Relaxed crystal structures

RbGa(SeO4)2 (P321), relaxed in r2SCAN:
{"group": "P321", "cell": {"a": 5.021, "c": 8.617}, "sites": [["Rb", "1a", 0, 0, 0], ["Ga", "1b", 0, 0, 0.5], ["Se", "2d", "1/3", "2/3", 0.2905], ["O", "2d", "1/3", "2/3", 0.103], ["O", "6g", 0.0599, 0.733, 0.3516]]}

CsGaO2 (Pbca), relaxed in r2SCAN:
{"group": "Pbca", "cell": {"a": 5.833, "b": 11.715, "c": 16.655}, "sites": [["Cs", "8c", 0.7511, 0.0073, 0.0627], ["Cs", "8c", 0.7892, 0.2563, 0.1871], ["Ga", "8c", 0.2536, 0.0041, 0.1879], ["Ga", "8c", 0.276, 0.2563, 0.0627], ["O", "8c", 0.5583, 0.2761, 0.0144], ["O", "8c", 0.1974, 0.393, 0.1111], ["O", "8c", 0.4615, 0.9882, 0.2709], ["O", "8c", 0.2941, 0.1455, 0.141]]}

RbGaO2 (Cmce), no spin, relaxed in r2SCAN:
{"group": "Cmce", "cell": {"a": 5.803, "b": 12.28, "c": 7.847}, "sites": [["Rb", "8f", 0, 0.176, 0.5752], ["Ga", "8f", 0, 0.0541, 0.1442], ["O", "8e", 0.25, 0.1142, 0.25], ["O", "8f", 0, 0.0941, 0.9108]]}

CsGaSiO4 (Pna21), relaxed in r2SCAN:
{"group": "Pna2_1", "cell": {"a": 9.346, "b": 9.331, "c": 5.41}, "sites": [["Cs", "4a", 0.4983, 0.2004, 0.75], ["Ga", "4a", 0.1775, 0.086, 0.2402], ["Si", "4a", 0.3125, 0.4133, 0.2392], ["O", "4a", 0.9843, 0.1017, 0.2342], ["O", "4a", 0.2433, 0.2623, 0.1519], ["O", "4a", 0.2413, 0.0375, 0.5475], ["O", "4a", 0.2439, 0.9548, 0.0155]]}

Cs3GaWO6 (P-1), relaxed in r2SCAN:
{"group": "P-1", "cell": {"a": 10.788, "b": 10.553, "c": 5.271, "alpha": 88.17, "beta": 90.3, "gamma": 117.6}, "sites": [["Cs", "2i", 0.3698, 0.3284, 0.2226], ["Cs", "2i", 0.6785, 0.0307, 0.233], ["Cs", "2i", 0.9547, 0.6381, 0.213], ["Ga", "2i", 0.0041, 0.0029, 0.2508], ["W", "2i", 0.3324, 0.6699, 0.3671], ["O", "2i", 0.1292, 0.1066, -0.0124], ["O", "2i", 0.9507, 0.0946, 0.4922], ["O", "2i", 0.3329, 0.6674, 0.7035], ["O", "2i", 0.335, 0.8335, 0.2628], ["O", "2i", 0.1776, 0.516, 0.2744], ["O", "2i", 0.4877, 0.6628, 0.2699]]}

Cs2GaReO6 (P-1), relaxed in r2SCAN:
{"group": "P-1", "cell": {"a": 7.708, "b": 11.277, "c": 5.257, "alpha": 91.52, "beta": 107.12, "gamma": 80.63}, "sites": [["Cs", "2i", 0.5085, 0.1542, 0.2247], ["Cs", "2i", 0.8899, 0.3025, 0.9838], ["Ga", "2i", 0.0029, -0.0015, 0.2527], ["Re", "2i", 0.2926, 0.4189, 0.5795], ["O", "2i", 0.1687, 0.0288, 0.0724], ["O", "2i", 0.084, 0.8853, 0.5328], ["O", "2i", 0.2478, 0.4062, 0.2386], ["O", "2i", 0.4729, 0.3052, 0.7295], ["O", "2i", 0.3475, 0.5594, 0.6735], ["O", "2i", 0.0996, 0.3971, 0.6615]]}

Cs3GaWO6 (P1), no spin, relaxed in r2SCAN:
{"group": "P1", "cell": {"a": 10.821, "b": 10.614, "c": 5.274, "alpha": 88.83, "beta": 89.59, "gamma": 118.16}, "sites": [["Cs", "1a", 0.37, 0.328, 0.25], ["Cs", "1a", 0.6832, 0.0391, 0.2516], ["Cs", "1a", 0.9539, 0.639, 0.231], ["Cs", "1a", 0.6349, 0.6821, 0.7446], ["Cs", "1a", 0.3241, 0.971, 0.745], ["Cs", "1a", 0.0518, 0.3685, 0.7636], ["Ga", "1a", 0.0073, 0.0067, 0.2445], ["Ga", "1a", 1.0004, 1.0016, 0.7445], ["W", "1a", 0.3355, 0.6743, 0.3393], ["W", "1a", 0.669, 0.3342, 0.8327], ["O", "1a", 0.1331, 0.113, -0.018], ["O", "1a", 0.8746, 0.8955, 0.007], ["O", "1a", 0.9533, 0.0963, 0.4905], ["O", "1a", 0.0547, 0.9123, 0.4985], ["O", "1a", 0.3369, 0.6736, 0.6754], ["O", "1a", 0.3398, 0.8376, 0.2376], ["O", "1a", 0.1787, 0.52, 0.2513], ["O", "1a", 0.4895, 0.6655, 0.2391], ["O", "1a", 0.6693, 0.3343, 0.1688], ["O", "1a", 0.6643, 0.1709, 0.7426], ["O", "1a", 0.8257, 0.4884, 0.7271], ["O", "1a", 0.5148, 0.3436, 0.7401]]}

TlGa(SO4)2 (P-3), relaxed in r2SCAN:
{"group": "P-3", "cell": {"a": 4.769, "c": 8.408}, "sites": [["Tl", "1a", 0, 0, 0], ["Ga", "1b", 0, 0, 0.5], ["S", "2d", "1/3", "2/3", 0.3023], ["O", "2d", "1/3", "2/3", 0.1293], ["O", "6g", 0.0606, 0.7051, 0.3613]]}

Cs3GaWO6 (C2), no spin, relaxed in r2SCAN:
{"group": "C2", "cell": {"a": 19.067, "b": 10.782, "c": 5.185, "beta": 90.47}, "sites": [["Cs", "2a", 0, 0.318, 0], ["Cs", "4c", 0.16, 0.8335, 0.113], ["Cs", "2b", 0, 0.6418, 0.5], ["Cs", "4c", 0.1816, 0.1827, 0.476], ["Ga", "2a", 0, -0.0136, 0], ["Ga", "2b", 0, -0.0087, 0.5], ["W", "4c", 0.334, 0.0019, 0.1071], ["O", "4c", 0.05, 0.0763, 0.2486], ["O", "4c", 0.9503, 0.9005, 0.2526], ["O", "4c", 0.3336, 0.0091, 0.4488], ["O", "4c", 0.4116, 0.0782, 0.0004], ["O", "4c", 0.3343, 0.8412, 0.0214], ["O", "4c", 0.2564, 0.079, -0.0034]]}

Cs3GaWO6 (P1), relaxed in r2SCAN:
{"group": "P1", "cell": {"a": 10.823, "b": 10.611, "c": 5.274, "alpha": 88.79, "beta": 89.6, "gamma": 118.17}, "sites": [["Cs", "1a", 0.37, 0.328, 0.25], ["Cs", "1a", 0.6826, 0.0385, 0.2526], ["Cs", "1a", 0.9538, 0.6389, 0.2312], ["Cs", "1a", 0.6348, 0.6821, 0.7448], ["Cs", "1a", 0.3238, 0.9708, 0.7455], ["Cs", "1a", 0.0513, 0.3677, 0.7649], ["Ga", "1a", 0.0065, 0.0057, 0.2481], ["Ga", "1a", -0.0005, 0.0005, 0.7482], ["W", "1a", 0.3349, 0.6737, 0.3401], ["W", "1a", 0.6687, 0.3339, 0.833], ["O", "1a", 0.132, 0.1123, 0.9854], ["O", "1a", 0.8738, 0.8941, 0.0108], ["O", "1a", 0.9518, 0.0947, 0.4941], ["O", "1a", 0.054, 0.9115, 0.5022], ["O", "1a", 0.3365, 0.673, 0.6762], ["O", "1a", 0.3385, 0.8368, 0.2383], ["O", "1a", 0.1783, 0.5191, 0.2525], ["O", "1a", 0.4891, 0.6656, 0.2396], ["O", "1a", 0.6689, 0.334, 0.1692], ["O", "1a", 0.6639, 0.1706, 0.7432], ["O", "1a", 0.8255, 0.4881, 0.7274], ["O", "1a", 0.5145, 0.3434, 0.7403]]}

Cs3GaWO6 (Cmc21), relaxed in r2SCAN:
{"group": "Cmc2_1", "cell": {"a": 6.118, "b": 36.875, "c": 8.466}, "sites": [["Cs", "4a", 0, 0.376, 0.67], ["Cs", "4a", 0, 0.4868, 0.9583], ["Cs", "4a", 0, 0.954, 0.3173], ["Cs", "4a", 0, 0.8555, 0.0336], ["Cs", "4a", 0, 0.2972, 0.1729], ["Cs", "4a", 0, 0.1856, 0.0222], ["Ga", "4a", 0, 0.2664, 0.7531], ["Ga", "4a", 0, 0.2368, 0.467], ["W", "4a", 0, 0.3966, 0.2334], ["W", "4a", 0, 0.9387, 0.754], ["O", "4a", 0, 0.383, 0.031], ["O", "4a", 0, 0.4447, 0.2521], ["O", "8b", 0.2359, 0.3785, 0.327], ["O", "4a", 0, 0.9492, 0.9598], ["O", "4a", 0, 0.8907, 0.7244], ["O", "8b", 0.2357, 0.9579, 0.6644], ["O", "4a", 0, 0.2847, 0.5439], ["O", "4a", 0, 0.2184, 0.6759], ["O", "8b", 0.2521, 0.2785, 0.8612]]}

Cs3GaWO6 (P2/m), relaxed in r2SCAN:
{"group": "P2/m", "cell": {"a": 19.029, "b": 6.124, "c": 8.401, "beta": 96.09}, "sites": [["Cs", "1d", 0.5, 0, 0], ["Cs", "1g", 0.5, 0, 0.5], ["Cs", "2m", 0.0979, 0, 0.5962], ["Cs", "2n", 0.1236, 0.5, 0.9552], ["Cs", "2m", 0.26, 0, 0.1268], ["Cs", "2n", 0.2079, 0.5, 0.4747], ["Cs", "2n", 0.3954, 0.5, 0.8295], ["Ga", "2m", 0.0316, 0, 0.1478], ["Ga", "2n", 0.0282, 0.5, 0.3602], ["W", "2m", 0.2912, 0, 0.6885], ["W", "2n", 0.3782, 0.5, 0.2739], ["O", "2m", 0.0641, 0, 0.9443], ["O", "2n", 0.0642, 0.5, 0.5823], ["O", "4o", 0.0575, 0.2487, 0.2657], ["O", "2m", 0.2596, 0, 0.4809], ["O", "2m", 0.3853, 0, 0.7269], ["O", "4o", 0.2574, 0.234, 0.7795], ["O", "2n", 0.3827, 0.5, 0.4862], ["O", "2n", 0.2877, 0.5, 0.1903], ["O", "4o", 0.4206, 0.2649, 0.2047]]}

Cs3GaWO6 (P2), relaxed in r2SCAN:
{"group": "P2", "cell": {"a": 19, "b": 6.063, "c": 8.387, "beta": 93.42}, "sites": [["Cs", "1c", 0.5, 0, 0], ["Cs", "1d", 0.5, 0.0905, 0.5], ["Cs", "2e", 0.0973, -0.0067, 0.588], ["Cs", "2e", 0.1228, 0.4967, 0.9399], ["Cs", "2e", 0.2497, 0.0033, 0.1263], ["Cs", "2e", 0.2106, 0.4891, 0.4632], ["Cs", "2e", 0.3876, 0.493, 0.8278], ["Ga", "2e", 0.0323, -0.0049, 0.1441], ["Ga", "2e", 0.0294, 0.4944, 0.3581], ["W", "2e", 0.2869, -0.0089, 0.6866], ["W", "2e", 0.3849, 0.5543, 0.271], ["O", "2e", 0.0633, -0.0045, 0.9357], ["O", "2e", 0.0634, 0.4942, 0.5777], ["O", "2e", 0.0603, 0.2433, 0.2601], ["O", "2e", 0.0597, 0.746, 0.2597], ["O", "2e", 0.2599, -0.0124, 0.4791], ["O", "2e", 0.3801, -0.0076, 0.73], ["O", "2e", 0.2498, 0.2284, 0.7734], ["O", "2e", 0.2499, 0.7568, 0.777], ["O", "2e", 0.3828, 0.491, 0.4773], ["O", "2e", 0.3007, 0.4938, 0.1738], ["O", "2e", 0.4524, 0.3985, 0.1832], ["O", "2e", 0.4018, 0.8394, 0.241]]}
